Relaxed structures from a DFT study of Bi on Nb's site at the top of the slip by 1/2[1-11] on (110) in Nb (Im-3m)

They can include metastable forms and reference structures, such as a clean host or a free molecule. Learned potentials proposed many of the starting structures, and made any amorphous part.

A guest at one site (BiNb107), relaxed in r2SCAN with the slip held:
108
Lattice="7.6295 -5.3949 0 1.9074 10.7897 0 -1.4305 0 21.1812" pbc="T T T"
Nb 5.72 -4.042 1.06
Nb 1.916 -1.354 1.061
Nb 4.774 -1.35 1.068
Nb 7.619 -1.344 1.078
Nb 0.95 1.349 1.064
Nb 3.817 1.341 1.071
Nb 6.679 1.355 1.084
Nb 2.85 4.043 1.08
Nb 5.718 4.05 1.073
Nb 8.589 4.051 1.069
Nb 1.915 6.743 1.083
Nb 4.769 6.738 1.074
Nb 3.819 -2.702 3.398
Nb 6.672 -2.703 3.42
Nb 0.002 0 3.384
Nb 2.87 -0.016 3.41
Nb 5.723 -0.013 3.421
Nb 1.926 2.726 3.37
Nb 4.766 2.699 3.41
Nb 7.605 2.674 3.373
Nb 0.951 5.398 3.425
Nb 3.812 5.407 3.422
Nb 6.669 5.408 3.41
Nb 2.871 8.097 3.416
Nb 1.014 1.387 5.633
Nb 8.525 4.01 5.626
Nb 5.721 -4.033 5.73
Nb 1.915 -1.365 5.724
Nb 4.777 -1.357 5.738
Nb 3.838 1.338 5.717
Nb 6.675 1.365 5.749
Nb 2.855 4.032 5.744
Nb 5.692 4.058 5.721
Nb 1.902 6.743 5.75
Nb 4.766 6.751 5.742
Nb 7.634 -1.35 5.753
Bi 0.001 -0.013 7.992
Nb 3.818 -2.695 8.098
Nb 6.674 -2.583 8.112
Nb 2.957 -0.058 8.079
Nb 5.761 0.077 8.12
Nb 1.909 2.636 8.092
Nb 4.767 2.704 8.075
Nb 7.627 2.762 8.09
Nb 3.77 5.325 8.117
Nb 0.947 5.399 8.117
Nb 6.585 5.453 8.087
Nb 2.869 7.968 8.095
Nb 5.252 -2.725 10.611
Nb 1.444 0.045 10.571
Nb 4.282 -0.019 10.612
Nb 7.146 -0.022 10.625
Nb 3.352 2.721 10.601
Nb 6.201 2.664 10.602
Nb 0.483 2.767 10.638
Nb 2.392 5.41 10.622
Nb 5.256 5.397 10.61
Nb 8.087 5.374 10.574
Nb 1.423 8.032 10.627
Nb 4.274 8.12 10.601
Nb 3.325 -1.341 12.932
Nb -0.486 1.334 12.935
Nb 5.244 1.346 12.942
Nb 2.391 1.352 12.949
Nb 4.304 4.046 12.94
Nb 6.203 6.739 12.938
Nb 2.384 9.458 12.928
Nb 6.194 -1.362 12.954
Nb 1.435 4.047 12.957
Nb 7.147 4.043 12.95
Nb 0.48 6.738 12.959
Nb 3.341 6.758 12.954
Nb 5.239 -2.701 15.254
Nb 1.425 0.002 15.256
Nb 4.294 0.003 15.252
Nb 7.155 -0.002 15.264
Nb 0.475 2.693 15.253
Nb 3.346 2.693 15.255
Nb 6.205 2.699 15.256
Nb 2.383 5.39 15.263
Nb 5.244 5.395 15.253
Nb 8.107 5.395 15.256
Nb 1.435 8.097 15.257
Nb 4.284 8.099 15.252
Nb 3.34 -1.345 17.585
Nb 6.195 -1.345 17.594
Nb -0.477 1.35 17.595
Nb 2.387 1.35 17.591
Nb 5.249 1.353 17.599
Nb 1.425 4.043 17.597
Nb 4.291 4.043 17.6
Nb 7.154 4.044 17.595
Nb 0.478 6.743 17.602
Nb 3.336 6.739 17.595
Nb 6.198 6.741 17.591
Nb 2.386 9.441 17.594
Nb 5.244 -2.694 19.912
Nb 1.433 0.001 19.913
Nb 4.289 -0.001 19.923
Nb 7.15 0.003 19.925
Nb 0.473 2.699 19.922
Nb 3.336 2.696 19.924
Nb 6.203 2.7 19.926
Nb 2.384 5.396 19.929
Nb 5.245 5.391 19.918
Nb 8.107 5.394 19.918
Nb 1.436 8.09 19.921
Nb 4.292 8.089 19.918

A guest at one site (BiNb107), relaxed in r2SCAN with the slip held:
108
Lattice="7.6295 -5.3949 0 1.9074 10.7897 0 -1.4305 0 21.1812" pbc="T T T"
Nb 8.569 4.022 1.033
Nb 2.875 4.069 1.029
Nb 5.726 -4.041 1.08
Nb 1.916 -1.349 1.079
Nb 4.768 -1.35 1.051
Nb 7.622 -1.349 1.073
Nb 0.957 1.349 1.064
Nb 3.809 1.342 1.075
Nb 6.671 1.35 1.068
Nb 5.721 4.048 1.074
Nb 1.908 6.743 1.071
Nb 4.772 6.743 1.071
Nb -0.03 -0.053 3.324
Nb 1.936 2.748 3.319
Nb 3.82 -2.695 3.411
Nb 6.676 -2.698 3.41
Nb 2.862 0.002 3.411
Nb 5.718 -0.004 3.408
Nb 4.773 2.697 3.403
Nb 7.635 2.707 3.418
Nb 0.948 5.399 3.399
Nb 3.809 5.387 3.415
Nb 6.672 5.393 3.407
Nb 2.866 8.088 3.404
Nb 5.62 -4.041 5.75
Nb 1.95 -1.43 5.74
Nb 4.769 -1.348 5.738
Nb 7.582 -1.268 5.74
Nb 3.917 1.345 5.742
Bi 0.956 1.353 5.733
Nb 6.706 1.379 5.739
Nb 2.85 4.02 5.75
Nb 5.722 4.047 5.736
Nb 1.91 6.74 5.735
Nb 4.739 6.712 5.741
Nb 8.593 4.069 5.756
Nb 3.824 -2.684 8.088
Nb 6.67 -2.693 8.106
Nb 2.866 -0.007 8.099
Nb 5.715 -0.008 8.083
Nb 4.778 2.7 8.105
Nb 7.636 2.703 8.081
Nb 0.945 5.405 8.103
Nb 3.808 5.391 8.083
Nb 6.664 5.397 8.109
Nb 2.869 8.078 8.1
Nb -0.018 -0.078 8.167
Nb 1.927 2.767 8.174
Nb 5.245 -2.698 10.595
Nb 1.422 -0.007 10.597
Nb 4.291 0.002 10.588
Nb 7.148 -0.004 10.597
Nb 0.477 2.706 10.604
Nb 3.363 2.701 10.64
Nb 6.203 2.694 10.594
Nb 2.388 5.384 10.592
Nb 5.247 5.395 10.595
Nb 8.083 5.395 10.641
Nb 1.428 8.1 10.589
Nb 4.298 8.095 10.595
Nb 3.338 -1.349 12.936
Nb 6.196 -1.342 12.938
Nb 5.24 1.349 12.939
Nb 1.429 4.047 12.939
Nb 7.153 4.041 12.947
Nb 4.293 4.052 12.948
Nb 0.479 6.743 12.934
Nb 3.341 6.741 12.935
Nb 6.204 6.747 12.944
Nb 2.386 9.435 12.942
Nb 2.377 1.338 12.952
Nb -0.475 1.357 12.953
Nb 7.149 0.007 15.244
Nb 2.382 5.394 15.249
Nb 4.293 8.087 15.246
Nb 5.244 -2.693 15.255
Nb 1.431 -0.006 15.255
Nb 4.29 0.001 15.252
Nb 0.474 2.702 15.254
Nb 3.337 2.698 15.255
Nb 6.2 2.7 15.254
Nb 5.246 5.395 15.256
Nb 8.111 5.393 15.255
Nb 1.434 8.087 15.253
Nb 3.34 -1.349 17.59
Nb 6.2 -1.346 17.581
Nb -0.479 1.345 17.592
Nb 5.24 1.345 17.59
Nb 2.383 1.351 17.583
Nb 1.428 4.049 17.587
Nb 4.291 4.05 17.589
Nb 7.155 4.045 17.592
Nb 0.476 6.741 17.582
Nb 3.342 6.749 17.59
Nb 6.2 6.745 17.588
Nb 2.386 9.434 17.589
Nb 5.246 -2.697 19.914
Nb 1.435 -0.002 19.911
Nb 4.29 0.002 19.916
Nb 7.143 -0.001 19.916
Nb 0.477 2.695 19.911
Nb 3.339 2.695 19.917
Nb 6.2 2.703 19.92
Nb 2.381 5.391 19.92
Nb 5.246 5.402 19.919
Nb 8.11 5.394 19.915
Nb 1.434 8.088 19.921
Nb 4.292 8.093 19.92

A guest at one site (BiNb107), relaxed in r2SCAN with the slip held:
108
Lattice="7.6295 -5.3949 0 1.9074 10.7897 0 -1.4305 0 21.1812" pbc="T T T"
Nb 0.994 1.397 0.974
Nb 8.544 3.994 0.977
Nb 5.726 -4.041 1.064
Nb 1.908 -1.355 1.063
Nb 4.765 -1.353 1.068
Nb 7.626 -1.342 1.062
Nb 3.821 1.341 1.061
Nb 6.677 1.357 1.078
Nb 2.858 4.041 1.078
Nb 5.716 4.053 1.069
Nb 1.909 6.737 1.067
Nb 4.772 6.749 1.073
Nb 3.814 -2.698 3.419
Nb 6.654 -2.599 3.42
Bi -0.002 -0.002 3.393
Nb 2.959 -0.005 3.413
Nb 5.748 0.033 3.424
Nb 1.913 2.692 3.42
Nb 4.77 2.697 3.428
Nb 7.623 2.704 3.427
Nb 0.953 5.396 3.43
Nb 3.788 5.363 3.426
Nb 6.577 5.398 3.424
Nb 2.886 7.995 3.427
Nb 4.78 -1.356 5.742
Nb 4.757 6.75 5.746
Nb 5.721 -4.043 5.751
Nb 1.908 -1.352 5.755
Nb 7.638 -1.354 5.762
Nb 3.827 1.339 5.758
Nb 0.993 1.386 5.819
Nb 6.677 1.358 5.752
Nb 2.858 4.035 5.751
Nb 8.546 4.013 5.828
Nb 5.708 4.056 5.762
Nb 1.898 6.749 5.769
Nb 3.817 -2.698 8.097
Nb 6.69 -2.708 8.09
Nb 0.001 -0.002 8.097
Nb 2.87 -0.033 8.079
Nb 5.733 -0.007 8.096
Nb 1.944 2.684 8.137
Nb 4.768 2.695 8.101
Nb 7.589 2.716 8.139
Nb 0.951 5.398 8.102
Nb 3.808 5.401 8.096
Nb 6.668 5.428 8.081
Nb 2.845 8.098 8.091
Nb 5.242 -2.704 10.587
Nb 1.424 0.016 10.592
Nb 4.281 0.006 10.585
Nb 7.151 -0.012 10.602
Nb 0.466 2.704 10.604
Nb 3.34 2.715 10.608
Nb 6.203 2.675 10.608
Nb 2.388 5.403 10.599
Nb 5.255 5.388 10.587
Nb 8.11 5.383 10.593
Nb 1.444 8.09 10.607
Nb 4.289 8.1 10.583
Nb 3.334 -1.343 12.926
Nb 6.191 -1.344 12.934
Nb -0.484 1.35 12.936
Nb 2.378 1.351 12.934
Nb 5.246 1.352 12.933
Nb 1.428 4.044 12.943
Nb 4.293 4.046 12.934
Nb 7.162 4.041 12.939
Nb 0.483 6.737 12.945
Nb 3.343 6.74 12.931
Nb 6.197 6.742 12.928
Nb 2.39 9.44 12.935
Nb 5.24 -2.688 15.238
Nb 1.427 0.002 15.237
Nb 4.285 0.007 15.242
Nb 0.47 2.7 15.246
Nb 3.336 2.699 15.246
Nb 5.249 5.39 15.24
Nb 8.107 5.393 15.244
Nb 1.438 8.083 15.246
Nb 4.294 8.089 15.24
Nb 7.152 0.003 15.25
Nb 6.206 2.698 15.252
Nb 2.389 5.388 15.255
Nb 3.339 -1.347 17.577
Nb 6.185 -1.345 17.589
Nb -0.479 1.346 17.571
Nb 2.384 1.34 17.584
Nb 5.246 1.362 17.594
Nb 1.421 4.034 17.596
Nb 4.291 4.057 17.59
Nb 7.159 4.051 17.582
Nb 0.484 6.741 17.594
Nb 3.342 6.739 17.584
Nb 6.199 6.749 17.571
Nb 2.391 9.432 17.571
Nb 5.237 -2.699 19.918
Nb 1.431 -0.015 19.914
Nb 4.286 0.003 19.921
Nb 7.147 0.003 19.921
Nb 0.492 2.716 19.874
Nb 3.335 2.699 19.918
Nb 6.181 2.682 19.877
Nb 2.384 5.394 19.925
Nb 5.249 5.408 19.922
Nb 8.112 5.394 19.902
Nb 1.442 8.091 19.922
Nb 4.294 8.089 19.9

A guest at one site (BiNb107), relaxed in r2SCAN with the slip held:
108
Lattice="7.6295 -5.3949 0 1.9074 10.7897 0 -1.4305 0 21.1812" pbc="T T T"
Nb 4.768 -1.348 1.082
Nb 7.598 -1.245 1.075
Bi 0.954 1.349 1.084
Nb 3.924 1.343 1.073
Nb 6.705 1.383 1.082
Nb 2.861 4.037 1.078
Nb 5.723 4.046 1.079
Nb 8.584 4.054 1.081
Nb 1.907 6.741 1.079
Nb 4.74 6.709 1.081
Nb 7.521 6.752 1.082
Nb 3.845 9.336 1.077
Nb 3.816 -2.69 3.435
Nb 6.675 -2.696 3.436
Nb 2.86 -0.002 3.432
Nb 5.721 -0.005 3.432
Nb 4.777 2.696 3.437
Nb 7.634 2.702 3.429
Nb 0.95 5.396 3.441
Nb 3.811 5.389 3.426
Nb 6.671 5.402 3.442
Nb 2.863 8.087 3.442
Nb -0.038 -0.044 3.514
Nb 1.944 2.739 3.516
Nb 5.723 -4.038 5.748
Nb 7.619 -1.354 5.746
Nb 1.915 -1.345 5.747
Nb 3.817 1.345 5.743
Nb 6.672 1.348 5.746
Nb 4.773 6.744 5.747
Nb 4.767 -1.349 5.768
Nb 0.951 1.349 5.76
Nb 5.724 4.048 5.754
Nb 8.571 4.028 5.79
Nb 2.875 4.064 5.787
Nb 1.907 6.741 5.751
Nb 3.816 -2.697 8.098
Nb 6.676 -2.697 8.101
Nb 0.004 -0.006 8.101
Nb 2.863 0 8.096
Nb 5.715 0.002 8.096
Nb 1.906 2.701 8.099
Nb 4.77 2.696 8.093
Nb 7.634 2.708 8.088
Nb 0.938 5.401 8.09
Nb 3.811 5.386 8.089
Nb 6.675 5.395 8.096
Nb 2.876 8.085 8.091
Nb 5.244 -2.695 10.593
Nb 1.431 0 10.593
Nb 4.287 -0.001 10.593
Nb 7.153 0.001 10.588
Nb 0.476 2.703 10.592
Nb 3.341 2.698 10.592
Nb 6.199 2.696 10.589
Nb 2.386 5.395 10.586
Nb 5.248 5.393 10.591
Nb 8.109 5.395 10.595
Nb 1.429 8.091 10.588
Nb 4.289 8.087 10.589
Nb 3.337 -1.349 12.93
Nb 6.2 -1.347 12.925
Nb -0.478 1.349 12.933
Nb 5.241 1.347 12.928
Nb 2.383 1.35 12.924
Nb 1.431 4.048 12.926
Nb 4.293 4.048 12.928
Nb 7.154 4.042 12.931
Nb 0.476 6.742 12.925
Nb 3.341 6.747 12.93
Nb 6.2 6.742 12.924
Nb 2.383 9.439 12.926
Nb 5.245 -2.697 15.236
Nb 1.433 -0.002 15.233
Nb 4.291 0.001 15.237
Nb 7.143 0.001 15.241
Nb 0.476 2.698 15.235
Nb 3.338 2.694 15.24
Nb 6.2 2.704 15.245
Nb 2.381 5.389 15.244
Nb 5.246 5.402 15.241
Nb 8.11 5.395 15.239
Nb 1.436 8.089 15.243
Nb 4.292 8.091 15.239
Nb 7.138 4.024 17.543
Nb 1.444 4.066 17.538
Nb 6.19 -1.351 17.587
Nb 3.34 -1.35 17.563
Nb -0.473 1.348 17.575
Nb 2.38 1.338 17.587
Nb 5.238 1.351 17.583
Nb 4.29 4.048 17.578
Nb 0.475 6.744 17.578
Nb 3.341 6.744 17.583
Nb 6.204 6.752 17.59
Nb 2.395 9.444 17.586
Nb 0.514 2.739 19.83
Nb 8.069 5.35 19.829
Nb 5.245 -2.694 19.914
Nb 1.433 -0.004 19.913
Nb 4.29 -0.006 19.912
Nb 7.15 0.005 19.9
Nb 3.344 2.692 19.903
Nb 6.2 2.704 19.92
Nb 2.381 5.39 19.918
Nb 5.237 5.399 19.907
Nb 1.433 8.09 19.904
Nb 4.295 8.099 19.915

A guest at one site (BiNb107), relaxed in r2SCAN with the slip held:
108
Lattice="7.6295 -5.3949 0 1.9074 10.7897 0 -1.4305 0 21.1812" pbc="T T T"
Nb 5.725 -4.04 1.095
Nb 4.768 -1.352 1.091
Nb 7.626 -1.358 1.089
Nb 6.684 1.342 1.1
Nb 0.953 1.353 1.089
Nb 5.717 4.035 1.088
Nb 2.857 4.051 1.099
Nb 8.575 4.051 1.103
Nb 4.772 6.74 1.104
Nb 1.913 6.753 1.088
Nb 3.854 1.394 1.175
Nb 3.777 9.399 1.173
Nb 3.822 -2.693 3.427
Nb 6.676 -2.699 3.448
Nb 0.004 0.009 3.427
Nb 2.858 0 3.439
Nb 5.718 -0.01 3.424
Nb 1.9 2.696 3.425
Nb 7.63 2.695 3.438
Nb 0.951 5.395 3.429
Nb 3.816 5.396 3.433
Nb 6.681 5.394 3.432
Nb 4.781 2.717 3.469
Nb 2.849 8.074 3.471
Nb 7.628 -1.349 5.748
Nb 6.676 1.341 5.747
Nb 2.855 4.049 5.745
Nb 5.721 4.04 5.744
Nb 1.912 6.749 5.745
Nb 4.78 6.744 5.748
Nb 5.722 -4.049 5.753
Nb 4.769 -1.35 5.752
Nb 1.909 -1.346 5.755
Nb 3.811 1.348 5.752
Nb 0.949 1.352 5.754
Nb 8.582 4.05 5.751
Nb 3.817 -2.698 8.091
Nb 6.675 -2.697 8.086
Nb 0.002 -0.004 8.094
Nb 2.862 0.001 8.088
Nb 5.723 0.005 8.088
Nb 1.905 2.7 8.089
Nb 4.763 2.697 8.087
Nb 7.628 2.696 8.091
Nb 0.953 5.396 8.084
Nb 3.816 5.396 8.09
Nb 6.679 5.392 8.09
Nb 2.863 8.091 8.087
Nb 5.246 -2.698 10.585
Nb 1.43 -0.001 10.583
Nb 4.29 0.004 10.577
Nb 7.15 0.002 10.581
Nb 0.475 2.698 10.58
Nb 3.336 2.699 10.584
Nb 6.201 2.698 10.58
Nb 2.383 5.394 10.581
Nb 5.246 5.394 10.586
Nb 8.105 5.39 10.583
Nb 1.436 8.093 10.584
Nb 4.294 8.09 10.582
Nb 3.342 -1.352 12.917
Nb 6.199 -1.346 12.918
Nb 2.383 1.346 12.916
Nb 5.247 1.345 12.92
Nb -0.477 1.35 12.919
Nb 1.419 4.045 12.923
Nb 4.287 4.041 12.926
Nb 7.152 4.054 12.924
Nb 0.478 6.75 12.927
Nb 3.344 6.741 12.926
Nb 6.2 6.743 12.923
Nb 2.388 9.442 12.919
Nb 5.245 -2.696 15.223
Nb 1.434 0 15.232
Nb 4.288 -0.009 15.244
Nb 7.147 0.001 15.239
Nb 0.47 2.693 15.244
Nb 3.35 2.716 15.2
Nb 6.198 2.7 15.233
Nb 2.383 5.394 15.238
Nb 5.248 5.395 15.242
Nb 8.11 5.405 15.247
Nb 1.418 8.073 15.202
Nb 4.299 8.093 15.245
Nb 2.422 1.391 17.497
Nb 2.345 9.396 17.496
Nb 3.338 -1.353 17.582
Nb 6.196 -1.355 17.576
Nb 5.254 1.344 17.568
Nb -0.476 1.352 17.58
Nb 1.427 4.05 17.567
Nb 4.286 4.037 17.582
Nb 7.145 4.053 17.571
Nb 3.342 6.738 17.572
Nb 0.482 6.755 17.583
Nb 6.203 6.753 17.581
Nb 5.245 -2.697 19.926
Bi 1.431 0 19.926
Nb 4.402 -0.003 19.923
Nb 7.182 0.035 19.923
Nb 3.337 2.688 19.923
Nb 6.199 2.697 19.926
Nb 0.444 2.803 19.924
Nb 2.384 5.395 19.926
Nb 5.216 5.36 19.929
Nb 7.995 5.398 19.929
Nb 4.324 7.986 19.928
Nb 1.431 8.102 19.929
